Relaxed structures: Pb(111) on HfC(110) (rock salt structure)

The metal film is strained to fit the substrate, and the learned potential PET-MAD placed it. DFT then relaxed the substrate's upper half and the film's two nearest planes, with the rest of the film rigid.

The interface (40 C, 40 Hf and 44 Pb atoms), relaxed in r2SCAN+rVV10:
124
Lattice="0 9.2605 0 -13.0963 0 0 0 0 28.6311" pbc="T T F"
C -9.822 2.315 5.5
C -6.548 2.315 5.5
C -3.274 2.315 5.5
C 0 2.315 5.5
C -9.822 6.945 5.5
C -6.548 6.945 5.5
C -3.274 6.945 5.5
C 0 6.945 5.5
Hf -9.822 0.001 5.58
Hf -6.548 0.001 5.58
Hf -3.274 0.001 5.58
Hf 0 0.001 5.58
Hf -9.822 4.631 5.58
Hf -6.548 4.631 5.58
Hf -3.274 4.631 5.58
Hf 0 4.631 5.58
C -11.46 0.001 7.022
C -8.186 0.001 7.022
C -4.912 0.001 7.022
C -1.637 0.001 7.022
C -11.46 4.631 7.022
C -8.186 4.631 7.022
C -4.912 4.631 7.022
C -1.637 4.631 7.022
Hf -11.459 2.316 7.056
Hf -8.185 2.316 7.056
Hf -4.911 2.316 7.056
Hf -1.637 2.316 7.056
Hf -11.459 6.946 7.056
Hf -8.185 6.946 7.056
Hf -4.911 6.946 7.056
Hf -1.637 6.946 7.056
Hf -9.822 0 8.716
Hf -6.548 0 8.716
Hf -3.274 0 8.716
Hf 0 0 8.716
C -9.822 2.315 8.716
C -6.548 2.315 8.716
C -3.274 2.315 8.716
C 0 2.315 8.716
Hf -9.822 4.63 8.716
Hf -6.548 4.63 8.716
Hf -3.274 4.63 8.716
Hf 0 4.63 8.716
C -9.822 6.945 8.716
C -6.548 6.945 8.716
C -3.274 6.945 8.716
C 0 6.945 8.716
Hf -11.462 2.316 10.34
Hf -4.905 2.311 10.342
Hf -1.638 2.311 10.343
Hf -8.183 6.949 10.34
Hf -4.906 6.95 10.346
Hf -1.641 6.947 10.342
C -11.471 0.002 10.406
C -8.173 0 10.408
C -1.639 0.001 10.407
Hf -8.19 2.315 10.379
C -11.468 4.629 10.401
C -8.181 4.634 10.394
C -4.906 4.632 10.394
C -1.643 4.629 10.386
Hf -11.457 6.947 10.381
C -4.903 9.259 10.411
Hf -9.824 0.004 11.891
Hf -6.542 0.021 11.895
Hf -3.269 -0.001 11.921
C -9.819 2.318 11.915
C -6.558 2.315 11.91
Hf -9.822 4.637 11.89
Hf -6.562 4.613 11.874
Hf -3.263 4.627 11.883
Hf -0.001 4.646 11.884
C -13.088 6.95 11.914
C -9.824 6.946 11.912
Hf -0.003 9.24 11.896
C -13.094 2.313 11.967
C -3.28 2.328 11.96
C -6.555 6.949 11.974
C -3.271 6.928 11.963
Pb -11.326 2.327 13.715
Pb -1.631 2.407 13.747
Pb -5.092 2.52 13.728
Pb -4.936 6.704 13.727
Pb -1.469 6.878 13.741
Pb -8.343 7.001 13.733
Pb -8.124 0.805 14.589
Pb -11.434 5.348 14.638
Pb -8.348 4.002 14.725
Pb -11.372 8.622 14.702
Pb -3.658 9.259 15.114
Pb -0.765 4.362 17.135
Pb -12.939 0.994 17.23
Pb -6.171 8.807 17.162
Pb -8.008 6.02 17.346
Pb -9.5 0.32 17.372
Pb -10.538 3.623 17.395
Pb -3.348 2.191 17.531
Pb -6.837 2.816 17.506
Pb -4.564 5.398 17.451
Pb -11.689 6.991 17.547
Pb -2.007 7.64 17.482
Pb -1.78 0.688 20.184
Pb -5.351 1.53 20.184
Pb -8.923 2.371 20.184
Pb -12.495 3.213 20.184
Pb -2.97 4.055 20.184
Pb -6.542 4.897 20.184
Pb -10.114 5.739 20.184
Pb -0.589 6.581 20.184
Pb -4.161 7.423 20.184
Pb -7.733 8.264 20.184
Pb -11.304 9.106 20.184
Pb -3.764 0.126 23.045
Pb -7.336 0.968 23.045
Pb -10.908 1.81 23.045
Pb -1.383 2.652 23.045
Pb -4.955 3.494 23.045
Pb -8.526 4.336 23.045
Pb -12.098 5.178 23.045
Pb -2.574 6.019 23.045
Pb -6.145 6.861 23.045
Pb -9.717 7.703 23.045
Pb -0.192 8.545 23.045

The strained film alone (44 Pb atoms), relaxed in r2SCAN+rVV10:
44
Lattice="0 9.2605 0 -13.0963 0 0 0 0 28.6311" pbc="T T F"
Pb -7.159 0.782 14.592
Pb -10.811 1.755 14.609
Pb -1.241 2.43 14.601
Pb -4.847 3.348 14.59
Pb -8.38 4.188 14.629
Pb -11.978 5.053 14.607
Pb -2.478 5.856 14.607
Pb -5.976 6.704 14.604
Pb -9.562 7.56 14.61
Pb -0.052 8.355 14.603
Pb -3.64 9.255 14.601
Pb -9.219 0.339 17.271
Pb -12.796 1.163 17.258
Pb -3.265 2.024 17.297
Pb -6.822 2.859 17.285
Pb -10.417 3.7 17.292
Pb -0.897 4.543 17.289
Pb -4.436 5.389 17.28
Pb -8.029 6.229 17.29
Pb -11.579 7.06 17.277
Pb -2.064 7.905 17.259
Pb -5.636 8.743 17.292
Pb -1.78 0.688 20.184
Pb -5.351 1.53 20.184
Pb -8.923 2.371 20.184
Pb -12.495 3.213 20.184
Pb -2.97 4.055 20.184
Pb -6.542 4.897 20.184
Pb -10.114 5.739 20.184
Pb -0.589 6.581 20.184
Pb -4.161 7.423 20.184
Pb -7.733 8.264 20.184
Pb -11.304 9.106 20.184
Pb -3.764 0.126 23.045
Pb -7.336 0.968 23.045
Pb -10.908 1.81 23.045
Pb -1.383 2.652 23.045
Pb -4.955 3.494 23.045
Pb -8.526 4.336 23.045
Pb -12.098 5.178 23.045
Pb -2.574 6.019 23.045
Pb -6.145 6.861 23.045
Pb -9.717 7.703 23.045
Pb -0.192 8.545 23.045

The substrate's slab alone (40 C and 40 Hf atoms), relaxed in r2SCAN+rVV10:
80
Lattice="0 9.2605 0 -13.0963 0 0 0 0 28.6311" pbc="T T F"
C -9.822 2.315 5.5
C -6.548 2.315 5.5
C -3.274 2.315 5.5
C 0 2.315 5.5
C -9.822 6.945 5.5
C -6.548 6.945 5.5
C -3.274 6.945 5.5
C 0 6.945 5.5
Hf -9.822 0.001 5.58
Hf -6.548 0.001 5.58
Hf -3.274 0.001 5.58
Hf 0 0.001 5.58
Hf -9.822 4.631 5.58
Hf -6.548 4.631 5.58
Hf -3.274 4.631 5.58
Hf 0 4.631 5.58
C -11.46 0.001 7.022
C -8.186 0.001 7.022
C -4.912 0.001 7.022
C -1.637 0.001 7.022
C -11.46 4.631 7.022
C -8.186 4.631 7.022
C -4.912 4.631 7.022
C -1.637 4.631 7.022
Hf -11.459 2.316 7.056
Hf -8.185 2.316 7.056
Hf -4.911 2.316 7.056
Hf -1.637 2.316 7.056
Hf -11.459 6.946 7.056
Hf -8.185 6.946 7.056
Hf -4.911 6.946 7.056
Hf -1.637 6.946 7.056
Hf -9.822 0 8.716
Hf -6.548 0 8.716
Hf -3.274 0 8.716
Hf 0 0 8.716
C -9.822 2.315 8.716
C -6.548 2.315 8.716
C -3.274 2.315 8.716
C 0 2.315 8.716
Hf -9.822 4.63 8.716
Hf -6.548 4.63 8.716
Hf -3.274 4.63 8.716
Hf 0 4.63 8.716
C -9.822 6.945 8.716
C -6.548 6.945 8.716
C -3.274 6.945 8.716
C 0 6.945 8.716
C -11.459 0.001 10.41
C -8.185 0.001 10.41
C -4.911 0.001 10.41
C -1.637 0.001 10.41
Hf -11.46 2.316 10.376
Hf -8.186 2.316 10.376
Hf -4.912 2.316 10.376
Hf -1.637 2.316 10.376
C -11.459 4.631 10.41
C -8.185 4.631 10.41
C -4.911 4.631 10.41
C -1.637 4.631 10.41
Hf -11.46 6.946 10.376
Hf -8.186 6.946 10.376
Hf -4.912 6.946 10.376
Hf -1.637 6.946 10.376
Hf -9.822 0.001 11.851
Hf -6.548 0.001 11.851
Hf -3.274 0.001 11.851
Hf 0 0.001 11.851
C -9.822 2.315 11.931
C -6.548 2.315 11.931
C -3.274 2.315 11.931
C 0 2.315 11.931
Hf -9.822 4.631 11.851
Hf -6.548 4.631 11.851
Hf -3.274 4.631 11.851
Hf 0 4.631 11.851
C -9.822 6.945 11.931
C -6.548 6.945 11.931
C -3.274 6.945 11.931
C 0 6.945 11.931

The strained film alone (44 Pb atoms), relaxed in r2SCAN+rVV10:
44
Lattice="0 9.2605 0 -13.0963 0 0 0 0 28.6311" pbc="T T F"
Pb -7.107 0.394 14.323
Pb -10.679 1.235 14.323
Pb -1.154 2.077 14.323
Pb -4.726 2.919 14.323
Pb -8.298 3.761 14.323
Pb -11.869 4.603 14.323
Pb -2.345 5.445 14.323
Pb -5.916 6.287 14.323
Pb -9.488 7.128 14.323
Pb -13.06 7.97 14.323
Pb -3.535 8.812 14.323
Pb -12.674 0.741 17.002
Pb -3.149 1.583 17.002
Pb -6.721 2.424 17.002
Pb -10.293 3.266 17.002
Pb -0.768 4.108 17.002
Pb -4.34 4.95 17.002
Pb -7.911 5.792 17.002
Pb -11.483 6.634 17.002
Pb -1.959 7.476 17.002
Pb -5.53 8.317 17.002
Pb -9.102 9.159 17.002
Pb -1.628 0.262 19.912
Pb -5.199 1.104 19.912
Pb -8.771 1.946 19.912
Pb -12.343 2.788 19.912
Pb -2.818 3.63 19.912
Pb -6.39 4.472 19.912
Pb -9.962 5.313 19.912
Pb -0.437 6.155 19.912
Pb -4.009 6.997 19.912
Pb -7.58 7.839 19.912
Pb -11.152 8.681 19.912
Pb -7.184 0.543 22.772
Pb -10.755 1.385 22.772
Pb -1.231 2.227 22.772
Pb -4.803 3.069 22.772
Pb -8.374 3.91 22.772
Pb -11.946 4.752 22.772
Pb -2.421 5.594 22.772
Pb -5.993 6.436 22.772
Pb -9.565 7.278 22.772
Pb -0.04 8.12 22.772
Pb -3.612 8.961 22.772
